Relaxed crystal structures

Na2CdSiS4 (I-4), relaxed in r2SCAN:
{"group": "I-4", "cell": {"a": 6.317, "c": 9.669}, "sites": [["Na", "2a", 0, 0, 0], ["Na", "2c", 0, 0.5, 0.25], ["Cd", "2b", 0, 0, 0.5], ["Si", "2d", 0, 0.5, 0.75], ["S", "8g", 0.1919, 0.2867, 0.6338]]}

Na2CdSnS4 (Pc), relaxed in r2SCAN:
{"group": "Pn", "cell": {"a": 8.986, "b": 7.136, "c": 6.763, "beta": 89.95}, "sites": [["Na", "2a", 0.126, 0.1764, 0.495], ["Na", "2a", 0.386, 0.6679, 0.4905], ["Cd", "2a", 0.1348, 0.8149, 0.0035], ["Sn", "2a", 0.3813, 0.3189, 0.0065], ["S", "2a", 0.1592, 0.1601, 0.9011], ["S", "2a", 0.3684, 0.6405, 0.9007], ["S", "2a", 0.1086, 0.8096, 0.3801], ["S", "2a", 0.392, 0.3025, 0.3609]]}

K2CdSnS4 (Pc), relaxed in r2SCAN:
{"group": "Pn", "cell": {"a": 10.749, "b": 6.534, "c": 6.542, "beta": 90.54}, "sites": [["K", "2a", 0.125, 0.2533, 0.48], ["K", "2a", 0.3754, 0.7576, 0.4936], ["Cd", "2a", 0.1251, 0.7922, 0.0297], ["Sn", "2a", 0.3751, 0.3121, 0.0472], ["S", "2a", 0.1746, 0.1755, 0.9571], ["S", "2a", 0.3447, 0.6729, 0.9824], ["S", "2a", 0.0777, 0.7695, 0.4182], ["S", "2a", 0.4049, 0.2633, 0.4107]]}

K2CdSnS4 (I-4), relaxed in r2SCAN:
{"group": "I-4", "cell": {"a": 7.307, "c": 8.636}, "sites": [["K", "2a", 0, 0, 0], ["K", "2c", 0, 0.5, 0.25], ["Cd", "2b", 0, 0, 0.5], ["Sn", "2d", 0, 0.5, 0.75], ["S", "8g", 0.1715, 0.2723, 0.6111]]}

K2CdSnS4 (C2), relaxed in r2SCAN:
{"group": "C2", "cell": {"a": 9.599, "b": 8.919, "c": 7.202, "beta": 131.95}, "sites": [["K", "2a", 0, 0, 0], ["K", "2b", 0, 0.2747, 0.5], ["Cd", "2a", 0, 0.5473, 0], ["Sn", "2b", 0, 0.8108, 0.5], ["S", "4c", 0.1762, 0.692, 0.9007], ["S", "4c", 0.2646, 0.4616, 0.4413]]}

K2ZnGeS4 (I-4), relaxed in r2SCAN:
{"group": "I-4", "cell": {"a": 6.967, "c": 8.293}, "sites": [["K", "2a", 0, 0, 0], ["K", "2c", 0, 0.5, 0.25], ["Zn", "2b", 0, 0, 0.5], ["Ge", "2d", 0, 0.5, 0.75], ["S", "8g", 0.1498, 0.2679, 0.6143]]}

K2CdSnS4 (C2), relaxed in PBEsol:
{"group": "C2", "cell": {"a": 9.508, "b": 8.849, "c": 7.141, "beta": 131.85}, "sites": [["K", "2a", 0, 0, 0], ["K", "2b", 0, 0.2753, 0.5], ["Cd", "2a", 0, 0.5493, 0], ["Sn", "2b", 0, 0.8118, 0.5], ["S", "4c", 0.1785, 0.6923, 0.904], ["S", "4c", 0.2625, 0.4639, 0.4414]]}

Na2ZnSiS4 (I-4), relaxed in r2SCAN:
{"group": "I-4", "cell": {"a": 6.286, "c": 8.919}, "sites": [["Na", "2a", 0, 0, 0], ["Na", "2c", 0, 0.5, 0.25], ["Zn", "2b", 0, 0, 0.5], ["Si", "2d", 0, 0.5, 0.75], ["S", "8g", 0.1785, 0.2718, 0.6257]]}

Na2ZnSiS4 (I-4), relaxed in PBEsol:
{"group": "I-4", "cell": {"a": 6.288, "c": 8.784}, "sites": [["Na", "2a", 0, 0, 0], ["Na", "2c", 0, 0.5, 0.25], ["Zn", "2b", 0, 0, 0.5], ["Si", "2d", 0, 0.5, 0.75], ["S", "8g", 0.1789, 0.2706, 0.6246]]}

Na2ZnGeS4 (I-4), relaxed in r2SCAN:
{"group": "I-4", "cell": {"a": 6.353, "c": 9.015}, "sites": [["Na", "2a", 0, 0, 0], ["Na", "2c", 0, 0.5, 0.25], ["Zn", "2b", 0, 0, 0.5], ["Ge", "2d", 0, 0.5, 0.75], ["S", "8g", 0.1847, 0.2655, 0.6216]]}

Na2ZnGeS4 (C2), relaxed in PBEsol:
{"group": "C2", "cell": {"a": 20.039, "b": 8.841, "c": 6.359, "beta": 108.26}, "sites": [["Na", "2a", 0, 0, 0], ["Na", "2b", 0, 0.2458, 0.5], ["Na", "4c", 0.1612, 0.5851, 0.6541], ["Na", "4c", 0.1701, 0.8553, 0.1627], ["Zn", "2a", 0, 0.5578, 0], ["Zn", "4c", 0.1736, 0.0686, 0.6893], ["Ge", "2b", 0, 0.8186, 0.5], ["Ge", "4c", 0.1625, 0.312, 0.1795], ["S", "4c", 0.0605, 0.7021, 0.8126], ["S", "4c", 0.0812, 0.4328, 0.2848], ["S", "4c", 0.0824, 0.9522, 0.4151], ["S", "4c", 0.1075, 0.1569, 0.9038], ["S", "4c", 0.2312, 0.1958, 0.4809], ["S", "4c", 0.2342, 0.4499, 0.051]]}

Na2ZnGeS4 (Pc), relaxed in r2SCAN:
{"group": "Pn", "cell": {"a": 9.084, "b": 6.444, "c": 6.316, "beta": 90.26}, "sites": [["Na", "2a", 0.126, 0.197, 0.49], ["Na", "2a", 0.3847, 0.6907, 0.4897], ["Zn", "2a", 0.1312, 0.8066, 0.0174], ["Ge", "2a", 0.3794, 0.3139, 0.0214], ["S", "2a", 0.1728, 0.1562, 0.9227], ["S", "2a", 0.3517, 0.6469, 0.9349], ["S", "2a", 0.0918, 0.7859, 0.3833], ["S", "2a", 0.4044, 0.2741, 0.3696]]}

Na2ZnGeS4 (C2/c), relaxed in r2SCAN:
{"group": "C2/c", "cell": {"a": 10.375, "b": 10.053, "c": 13.79, "beta": 104.57}, "sites": [["Na", "8f", 0.4606, 0.198, 0.1192], ["Na", "8f", 0.2155, 0.0353, 0.6258], ["Zn", "8f", 0.4066, 0.1701, 0.8398], ["Ge", "8f", 0.1513, 0.0756, 0.3584], ["S", "4e", 0, 0.9454, 0.25], ["S", "4e", 0, 0.4725, 0.25], ["S", "8f", 0.2232, 0.4176, 0.055], ["S", "8f", 0.2564, 0.2001, 0.2727], ["S", "8f", 0.4563, 0.318, 0.5477]]}
